Relaxed structures: I4/mcm Cr5B3(101) on I41/amd YSi2(001)

2 cells of Cr5B3(101) on 4 of YSi2(001), with [010] along [1-10]; the film is strained by +3.4% and −0.4% in the plane and −0.4% along its normal. The learned potential PET-MAD placed the film on the substrate, for up to three pairs of terminations. DFT then relaxed up to 6 Å on each side of the interface, with the rest of the substrate held and the rest of the film rigid, and the same atoms of each slab alone.

The interface (30 B, 50 Cr, 32 Si and 16 Y atoms), relaxed in r2SCAN+rVV10:
128
Lattice="3.9527 3.9527 0 -7.9054 7.9054 0 0 0 38.4" pbc="T T F"
Si -1.973 3.947 6.646
Si 1.979 3.947 6.646
Si -5.926 7.9 6.646
Si -1.973 7.899 6.646
Y 0.004 1.973 7.742
Y -3.948 5.926 7.742
Y 0.004 5.926 7.742
Y -3.948 9.879 7.742
Si -1.973 3.949 8.934
Si 1.98 3.949 8.934
Si -5.926 7.902 8.934
Si -1.973 7.902 8.934
Si -1.973 1.973 10.183
Si -5.926 5.926 10.183
Si -1.973 5.926 10.183
Si -5.926 9.879 10.183
Y 0 3.951 11.374
Y 3.953 3.951 11.374
Y -3.953 7.904 11.374
Y 0 7.904 11.374
Si -1.976 1.976 12.492
Si 1.976 1.976 12.492
Si -5.929 5.929 12.492
Si -1.976 5.929 12.492
Si 0 1.976 13.744
Si -3.953 5.929 13.744
Si 0 5.929 13.744
Si -3.953 9.882 13.744
Y -5.951 7.899 14.818
Y -1.974 7.926 14.814
Y 1.997 3.938 14.866
Y -1.966 3.983 14.861
Si 0.049 5.972 16.037
Si 0.05 2 16.057
Si -4.02 6.397 16.287
Si -3.96 9.533 16.323
Si -3.928 11.771 17.11
Si -4.049 4.12 17.156
Si 0.066 3.967 17.314
Y -1.923 5.825 18.118
Y -2.046 2.131 18.24
Si -3.901 8.061 18.328
Y 1.969 2.193 18.674
Y -5.957 6.235 18.72
Si -0.105 0.399 19.368
Si -3.873 4.18 19.654
Si -2.294 7.749 19.956
Si 0.172 4.215 20.286
B -1.968 4.496 20.472
B -4.083 10.544 20.505
Cr -0.714 6.262 21.011
Cr -4.307 8.418 20.986
Cr -2.319 2.414 21.172
Cr -3.295 6.092 21.24
Cr -6.59 8.16 21.161
Cr 2.545 4.254 21.294
B -5.485 10.038 21.466
B -3.478 4.049 21.698
Cr 0.363 2.504 21.922
Cr -1.575 8.524 21.994
B -5.18 6.757 22.229
B 0.673 4.743 22.341
Cr -3.524 10.369 22.542
Cr -1.545 4.418 22.556
B 0.008 0.612 22.845
B -1.95 6.559 22.831
Cr -5.758 8.697 23.315
Cr 2.224 3.244 23.424
Cr -3.694 5.261 23.446
Cr 0.134 6.702 23.35
Cr -3.625 7.743 23.549
Cr -1.641 1.804 23.558
B 0.486 1.968 23.97
B -1.493 7.915 23.987
Cr 0.055 4.06 24.312
Cr -5.877 6.063 24.3
B -2.18 3.729 24.613
B -4.152 9.659 24.603
Cr -1.838 5.983 24.915
Cr -7.767 7.952 24.92
B 1.989 4.426 25.227
B -3.944 6.419 25.23
Cr 1.829 2.307 25.667
Cr -4.096 4.289 25.67
Cr -0.67 2.211 25.787
Cr -2.646 8.14 25.787
Cr 0.788 6.071 25.903
Cr -5.141 8.047 25.903
B 0.628 3.945 26.348
B -5.301 5.921 26.348
Cr -1.478 4.385 26.65
Cr -3.454 10.314 26.65
B -1.12 6.622 26.968
B -7.049 8.599 26.968
Cr 2.573 4.281 27.273
Cr -3.356 6.258 27.273
B -1.834 2.451 27.566
B -3.81 8.381 27.566
Cr 0.297 2.602 28.022
Cr -1.679 8.531 28.022
Cr 0.384 5.098 28.132
Cr -5.545 7.074 28.132
Cr -3.467 3.65 28.276
Cr -5.443 9.579 28.276
B -1.355 3.804 28.71
B -3.331 9.733 28.71
Cr -1.76 5.905 28.994
Cr -7.689 7.882 28.994
B 1.93 3.534 29.342
B -3.999 5.511 29.342
Cr -1.681 1.793 29.552
Cr -3.657 7.722 29.552
B 0.16 6.282 29.932
B -5.77 8.259 29.932
Cr 0.014 4.14 30.36
Cr -5.915 6.116 30.36
Cr 0.889 1.953 30.587
Cr -2.456 4.016 30.612
Cr -1.087 7.882 30.587
Cr -4.432 9.945 30.612
B -1.152 5.792 31.092
B -7.082 7.769 31.092
Cr 2.704 4.403 31.213
Cr -3.225 6.379 31.213
B -1.005 2.57 31.451
B -2.982 8.499 31.451
Cr 0.928 6.078 31.79
Cr -5.001 8.055 31.79

The strained slab of I4/mcm Cr5B3(101) alone (30 B and 50 Cr atoms), relaxed in r2SCAN+rVV10:
80
Lattice="3.9527 3.9527 0 -7.9054 7.9054 0 0 0 25.6" pbc="T T F"
B -2.199 4.582 7.185
B -4.176 10.511 7.185
Cr -0.727 6.071 7.741
Cr -6.655 8.048 7.741
Cr -2.115 2.55 7.862
B -3.642 4.064 7.906
Cr 2.643 4.212 7.949
Cr -3.286 6.188 7.949
Cr -4.091 8.479 7.862
B -5.619 9.993 7.906
Cr 0.3 2.572 8.539
Cr -1.676 8.501 8.539
B 0.72 4.785 8.869
B -5.209 6.761 8.868
Cr -1.518 4.453 9.183
Cr -3.495 10.382 9.183
B 0.036 0.661 9.449
B -1.94 6.591 9.449
Cr 0.158 6.731 9.899
Cr -5.771 8.708 9.899
Cr 2.225 3.282 9.984
Cr -3.704 5.259 9.984
Cr -1.648 1.849 10.167
Cr -3.625 7.778 10.167
B 0.49 2.003 10.563
B -1.487 7.932 10.563
Cr 0.053 4.084 10.904
Cr -5.876 6.06 10.903
B -2.19 3.749 11.218
B -4.166 9.678 11.218
Cr -1.851 6.003 11.521
Cr -7.78 7.98 11.521
B 1.983 4.434 11.818
B -3.946 6.411 11.818
Cr 1.826 2.318 12.27
Cr -4.103 4.294 12.27
Cr -0.672 2.222 12.386
Cr -2.648 8.151 12.386
Cr 0.785 6.082 12.501
Cr -5.144 8.059 12.501
B 0.626 3.956 12.946
B -5.303 5.932 12.946
Cr -1.48 4.396 13.248
Cr -3.456 10.325 13.248
B -1.122 6.634 13.567
B -7.051 8.61 13.567
Cr 2.571 4.293 13.871
Cr -3.358 6.269 13.871
B -1.836 2.463 14.164
B -3.812 8.392 14.164
Cr 0.295 2.613 14.621
Cr -1.681 8.543 14.621
Cr 0.382 5.109 14.731
Cr -5.547 7.085 14.731
Cr -3.469 3.661 14.874
Cr -5.445 9.591 14.874
B -1.357 3.815 15.308
B -3.333 9.744 15.308
Cr -1.762 5.917 15.592
Cr -7.692 7.893 15.592
B 1.928 3.545 15.941
B -4.001 5.522 15.941
Cr -1.683 1.804 16.151
Cr -3.659 7.733 16.151
B 0.157 6.294 16.53
B -5.772 8.27 16.53
Cr 0.011 4.151 16.958
Cr -5.918 6.127 16.958
Cr 0.887 1.965 17.185
Cr -2.458 4.027 17.21
Cr -1.089 7.894 17.185
Cr -4.434 9.957 17.21
B -1.155 5.804 17.691
B -7.084 7.78 17.691
Cr 2.702 4.414 17.811
Cr -3.227 6.391 17.811
B -1.007 2.581 18.049
B -2.984 8.51 18.049
Cr 0.926 6.09 18.388
Cr -5.003 8.066 18.388

The interface (30 B, 50 Cr, 32 Si and 16 Y atoms), relaxed in r2SCAN+rVV10:
128
Lattice="3.9527 3.9527 0 -7.9054 7.9054 0 0 0 38.4" pbc="T T F"
Si -1.973 3.947 6.622
Si 1.979 3.947 6.622
Si -5.926 7.9 6.622
Si -1.973 7.899 6.622
Y 0.004 1.973 7.718
Y -3.948 5.926 7.718
Y 0.004 5.926 7.718
Y -3.948 9.879 7.718
Si -1.973 3.949 8.909
Si 1.98 3.949 8.909
Si -5.926 7.902 8.909
Si -1.973 7.902 8.909
Si -1.973 1.973 10.159
Si -5.926 5.926 10.159
Si -1.973 5.926 10.159
Si -5.926 9.879 10.159
Y 0 3.951 11.35
Y 3.953 3.951 11.35
Y -3.953 7.904 11.35
Y 0 7.904 11.35
Si -1.976 1.976 12.467
Si 1.976 1.976 12.467
Si -5.929 5.929 12.467
Si -1.976 5.929 12.467
Si 0 1.976 13.719
Si -3.953 5.929 13.719
Si 0 5.929 13.719
Si -3.953 9.882 13.719
Y -2.001 3.948 14.872
Y 1.951 3.954 14.864
Y -5.898 7.91 14.861
Y -1.939 7.915 14.858
Si -0.028 1.897 16.04
Si -3.901 9.939 16.036
Si -3.883 5.795 16.13
Si -0.052 6.043 16.117
Si -0.073 3.965 17.145
Si -3.873 7.897 17.156
Si -3.972 11.823 17.439
Si -3.925 3.929 17.619
Y -5.946 9.824 18.226
Y 1.958 5.865 18.36
Y -5.838 5.986 18.367
Y -1.954 5.912 18.644
Si 0.097 3.651 19.41
Si -3.807 8.063 19.464
Si -0.137 7.919 20.134
Si -4.225 10.604 20.247
Cr 1.876 4.256 20.87
Cr -4.108 6.256 20.893
B -0.286 4.83 20.961
B -6.189 6.74 20.971
Cr -2.302 8.507 21.327
Cr -0.388 2.579 21.492
Cr -4.894 8.411 21.532
Cr 1.157 6.381 21.569
Cr -1.39 6.399 21.789
Cr -7.389 8.317 21.817
B -1.612 4.245 21.982
B -3.535 10.082 22.136
Cr 2.226 2.699 22.41
Cr -3.672 4.668 22.456
B 2.59 4.959 22.802
B -3.324 6.933 22.765
Cr 0.323 4.57 23.043
Cr -5.59 6.545 23.05
B -0.056 6.677 23.373
B -5.991 8.656 23.366
Cr -1.901 2.922 23.778
Cr -3.885 8.815 23.789
Cr -1.804 5.376 23.914
Cr -3.784 11.308 23.927
Cr 0.266 1.954 24.048
Cr -1.702 7.884 24.051
B -3.534 4.088 24.489
B -5.518 10.024 24.474
Cr 1.941 4.216 24.791
Cr -3.978 6.192 24.793
B -0.292 3.869 25.086
B -2.271 9.799 25.084
Cr 0.053 6.107 25.417
Cr -5.873 8.086 25.413
B -0.074 0.621 25.719
B -2.047 6.548 25.718
Cr -2.21 4.418 26.16
Cr -4.186 10.347 26.16
Cr 1.225 2.348 26.277
Cr -0.752 8.277 26.277
Cr -1.271 2.256 26.393
Cr -3.247 8.185 26.393
B 2.522 4.082 26.838
B -3.407 6.058 26.838
Cr 0.415 4.524 27.129
Cr -5.514 6.501 27.129
B 0.777 6.761 27.453
B -5.152 8.737 27.453
Cr -1.462 6.398 27.766
Cr -7.391 8.374 27.766
B 0.058 2.587 28.059
B -1.918 8.516 28.059
Cr 2.193 2.736 28.508
Cr -3.736 4.713 28.508
Cr 2.279 5.257 28.637
Cr -3.65 7.233 28.637
Cr -1.582 3.757 28.789
Cr -3.559 9.686 28.789
B 0.527 3.944 29.167
B -5.402 5.92 29.167
Cr 0.129 6.037 29.452
Cr -5.8 8.013 29.452
B -2.109 5.665 29.824
B -4.085 11.594 29.824
Cr 0.219 1.958 30.081
Cr -1.757 7.887 30.081
B -1.845 2.432 30.625
B -3.821 8.361 30.625
Cr 1.842 4.243 30.759
Cr -4.087 6.22 30.759
Cr -3.12 4.044 31.001
Cr -0.551 4.229 31.041
Cr -5.097 9.973 31.001
Cr -2.528 10.158 31.041
B 0.688 5.927 31.511
B -5.241 7.904 31.511
Cr -1.287 6.533 31.69
Cr -7.216 8.509 31.69
B 1.025 2.721 31.842
B -0.952 8.65 31.842

The strained slab of I4/mcm Cr5B3(101) alone (30 B and 50 Cr atoms), relaxed in r2SCAN+rVV10:
80
Lattice="3.9527 3.9527 0 -7.9054 7.9054 0 0 0 24" pbc="T T F"
Cr 1.868 4.301 6.532
Cr -4.061 6.277 6.532
B -0.182 4.711 6.604
B -6.111 6.687 6.604
Cr -0.265 2.623 7.243
Cr 1.168 6.33 7.213
Cr -4.761 8.307 7.213
Cr -2.242 8.553 7.243
B -1.672 4.252 7.369
Cr -1.376 6.39 7.42
Cr -7.305 8.367 7.42
B -3.648 10.181 7.369
Cr 2.212 2.762 8.03
Cr -3.717 4.738 8.03
B 2.62 4.958 8.411
B -3.309 6.935 8.411
Cr 0.348 4.598 8.715
Cr -5.581 6.574 8.715
B -0.045 6.709 8.964
B -5.974 8.686 8.964
Cr -1.888 2.937 9.382
Cr -3.864 8.866 9.382
Cr -1.784 5.373 9.5
Cr -3.76 11.302 9.499
Cr 0.271 1.97 9.668
Cr -1.705 7.899 9.668
B -3.526 4.108 10.073
B -5.502 10.037 10.073
Cr 1.956 4.221 10.409
Cr -3.973 6.197 10.409
B -0.281 3.881 10.713
B -2.258 9.81 10.713
Cr 0.069 6.128 11.021
Cr -5.861 8.105 11.021
B -0.057 0.618 11.322
B -2.034 6.547 11.322
Cr -2.192 4.426 11.771
Cr -4.169 10.355 11.771
Cr 1.242 2.356 11.888
Cr -0.734 8.285 11.888
Cr -1.253 2.264 12.004
Cr -3.229 8.193 12.004
B 2.54 4.09 12.449
B -3.389 6.066 12.449
Cr 0.433 4.532 12.739
Cr -5.496 6.508 12.739
B 0.794 6.769 13.063
B -5.135 8.745 13.063
Cr -1.444 6.406 13.377
Cr -7.373 8.382 13.377
B 0.075 2.594 13.67
B -1.901 8.523 13.67
Cr 2.21 2.744 14.118
Cr -3.719 4.72 14.118
Cr 2.297 5.264 14.248
Cr -3.633 7.241 14.248
Cr -1.565 3.765 14.399
Cr -3.541 9.694 14.399
B 0.544 3.951 14.778
B -5.385 5.928 14.778
Cr 0.146 6.045 15.063
Cr -5.783 8.021 15.063
B -2.092 5.673 15.434
B -4.068 11.602 15.434
Cr 0.237 1.965 15.692
Cr -1.74 7.894 15.692
B -1.827 2.439 16.235
B -3.804 8.368 16.235
Cr 1.86 4.251 16.37
Cr -4.069 6.228 16.37
Cr -3.103 4.052 16.611
Cr -5.079 9.981 16.611
Cr -0.534 4.236 16.652
Cr -2.51 10.165 16.652
B 0.706 5.935 17.122
B -5.223 7.911 17.122
Cr -1.27 6.541 17.301
Cr -7.199 8.517 17.301
B 1.042 2.729 17.453
B -0.934 8.658 17.453

The interface (30 B, 50 Cr, 32 Si and 16 Y atoms), relaxed in r2SCAN+rVV10:
128
Lattice="3.9527 3.9527 0 -7.9054 7.9054 0 0 0 38.4" pbc="T T F"
Si -1.973 3.947 6.669
Si 1.979 3.947 6.669
Si -5.926 7.9 6.669
Si -1.973 7.899 6.669
Y 0.004 1.973 7.764
Y -3.948 5.926 7.764
Y 0.004 5.926 7.764
Y -3.948 9.879 7.764
Si -1.973 3.949 8.956
Si 1.98 3.949 8.956
Si -5.926 7.902 8.956
Si -1.973 7.902 8.956
Si -1.973 1.973 10.205
Si -5.926 5.926 10.205
Si -1.973 5.926 10.205
Si -5.926 9.879 10.205
Y 0 3.951 11.397
Y 3.953 3.951 11.397
Y -3.953 7.904 11.397
Y 0 7.904 11.397
Si -1.976 1.976 12.514
Si 1.976 1.976 12.514
Si -5.929 5.929 12.514
Si -1.976 5.929 12.514
Si 0 1.976 13.766
Si -3.953 5.929 13.766
Si 0 5.929 13.766
Si -3.953 9.882 13.766
Y -1.979 3.944 14.918
Y 1.955 3.949 14.902
Y -5.932 7.911 14.944
Y -1.964 7.91 14.933
Si -0.042 2.015 16.105
Si -3.907 5.944 16.098
Si 0.001 5.861 16.119
Si -3.963 9.882 16.123
Si 0.02 7.87 17.281
Si -0.009 0.052 17.366
Si -3.978 7.879 17.437
Si -0.111 3.942 17.481
Y 1.953 2.142 18.341
Y -1.943 9.779 18.258
Y -1.962 5.947 18.486
Y 1.845 5.869 18.552
Si -3.908 3.966 19.617
Si -7.118 7.887 19.654
Si -4.526 8.096 19.82
Si -0.207 2.764 20.414
B 0.332 4.714 20.815
B -5.676 6.638 20.812
Cr -1.982 4.352 21.009
Cr -4.002 10.18 21.01
B -0.436 0.48 21.209
B -2.409 6.408 21.231
Cr -0.333 6.528 21.532
Cr 1.813 3.17 21.675
Cr -4.166 5.173 21.7
Cr -6.223 8.519 21.795
Cr 1.937 5.629 21.937
Cr -4.021 7.559 22.03
B -1.904 7.784 22.197
B 0.098 1.858 22.297
Cr -0.382 3.959 22.681
Cr -2.359 9.844 22.68
B -2.652 3.596 22.907
B -4.591 9.518 22.995
Cr 3.672 3.874 23.271
Cr -2.256 5.837 23.275
B 1.578 4.279 23.558
B -4.359 6.224 23.6
Cr -0.583 8.082 23.949
Cr 1.401 2.18 23.997
Cr -1.088 2.075 24.131
Cr -3.045 7.979 24.136
Cr 0.367 5.922 24.238
Cr -5.561 7.89 24.266
B 0.212 3.803 24.702
B -5.72 5.765 24.703
Cr -1.904 4.234 24.992
Cr -3.874 10.168 25.006
B 0.435 0.555 25.302
B -1.541 6.481 25.302
Cr 2.147 4.157 25.616
Cr -3.781 6.13 25.631
B -2.253 2.308 25.926
B -4.229 8.237 25.926
Cr -0.125 2.467 26.371
Cr -2.101 8.396 26.371
Cr -0.033 4.961 26.487
Cr -5.962 6.938 26.487
Cr 0.062 7.457 26.603
Cr -5.867 9.433 26.603
B -1.764 3.662 27.046
B -3.74 9.592 27.046
Cr 3.73 3.795 27.343
Cr -2.199 5.771 27.343
B 1.495 3.432 27.654
B -4.434 5.409 27.654
Cr 1.843 5.672 27.972
Cr -4.086 7.648 27.972
B -0.257 6.128 28.288
B -6.186 8.105 28.288
Cr -0.405 3.996 28.704
Cr -2.382 9.925 28.704
Cr -2.925 3.908 28.874
Cr -4.901 9.837 28.874
Cr 0.549 1.84 28.991
Cr -1.427 7.769 28.991
B -1.602 5.649 29.394
B -7.531 7.625 29.394
Cr 2.209 4.088 29.652
Cr -3.721 6.065 29.652
B -1.38 2.4 29.962
B -3.356 8.329 29.962
Cr 0.37 5.935 30.328
Cr -5.559 7.911 30.328
B 1.85 2.096 30.883
Cr -1.935 4.308 30.944
B -0.126 8.025 30.883
Cr -3.912 10.237 30.944
Cr -0.039 0.932 31.139
Cr 0.257 3.491 31.119
Cr -2.016 6.861 31.139
Cr -1.719 9.42 31.119
B 2.352 3.537 31.733
B -3.577 5.514 31.733
Cr 1.89 5.58 31.821
Cr -4.039 7.556 31.821

The strained slab of I4/mcm Cr5B3(101) alone (30 B and 50 Cr atoms), relaxed in r2SCAN+rVV10:
80
Lattice="3.9527 3.9527 0 -7.9054 7.9054 0 0 0 24" pbc="T T F"
B 0.343 4.766 6.554
B -5.586 6.742 6.554
Cr -1.801 4.438 6.712
Cr -3.778 10.367 6.712
B -0.411 0.493 6.849
B -2.388 6.422 6.849
Cr 1.838 3.176 7.353
Cr -4.091 5.152 7.353
Cr -0.318 6.539 7.383
Cr -6.247 8.515 7.383
Cr 1.879 5.577 7.642
Cr -4.05 7.553 7.642
B 0.048 1.91 7.719
B -1.928 7.839 7.719
Cr -0.418 3.917 8.301
Cr -2.394 9.846 8.301
B -2.64 3.588 8.568
B -4.616 9.517 8.568
Cr 3.672 3.871 8.918
Cr -2.257 5.848 8.918
B 1.573 4.267 9.212
B -4.356 6.243 9.212
Cr 1.386 2.164 9.6
Cr -0.591 8.094 9.6
Cr -1.06 2.059 9.759
Cr -3.036 7.988 9.759
Cr 0.375 5.939 9.88
Cr -5.554 7.915 9.88
B 0.214 3.803 10.329
B -5.716 5.779 10.329
Cr -1.9 4.248 10.632
Cr -3.876 10.177 10.632
B 0.437 0.554 10.939
B -1.539 6.483 10.939
Cr 2.141 4.153 11.252
Cr -3.788 6.129 11.252
B -2.249 2.31 11.556
B -4.226 8.239 11.556
Cr -0.121 2.468 12.001
Cr -2.098 8.397 12.001
Cr -0.029 4.963 12.117
Cr -5.958 6.939 12.117
Cr 0.066 7.458 12.233
Cr -5.863 9.435 12.233
B -1.76 3.664 12.676
B -3.737 9.593 12.676
Cr 3.734 3.796 12.973
Cr -2.195 5.772 12.973
B 1.498 3.434 13.284
B -4.431 5.41 13.284
Cr 1.846 5.673 13.601
Cr -4.083 7.649 13.601
B -0.253 6.13 13.918
B -6.183 8.106 13.918
Cr -0.402 3.997 14.334
Cr -2.378 9.926 14.334
Cr -2.921 3.909 14.504
Cr -4.898 9.839 14.504
Cr 0.552 1.841 14.62
Cr -1.424 7.77 14.62
B -1.598 5.65 15.024
B -7.527 7.627 15.024
Cr 2.212 4.09 15.282
Cr -3.717 6.066 15.282
B -1.376 2.401 15.592
B -3.353 8.33 15.592
Cr 0.373 5.936 15.957
Cr -5.556 7.913 15.957
B 1.853 2.098 16.513
B -0.123 8.027 16.513
Cr -1.932 4.309 16.574
Cr -3.908 10.238 16.574
Cr 0.261 3.492 16.749
Cr -1.716 9.421 16.749
Cr -0.036 0.933 16.769
Cr -2.012 6.862 16.769
B 2.355 3.539 17.362
B -3.574 5.515 17.362
Cr 1.894 5.582 17.451
Cr -4.035 7.558 17.451
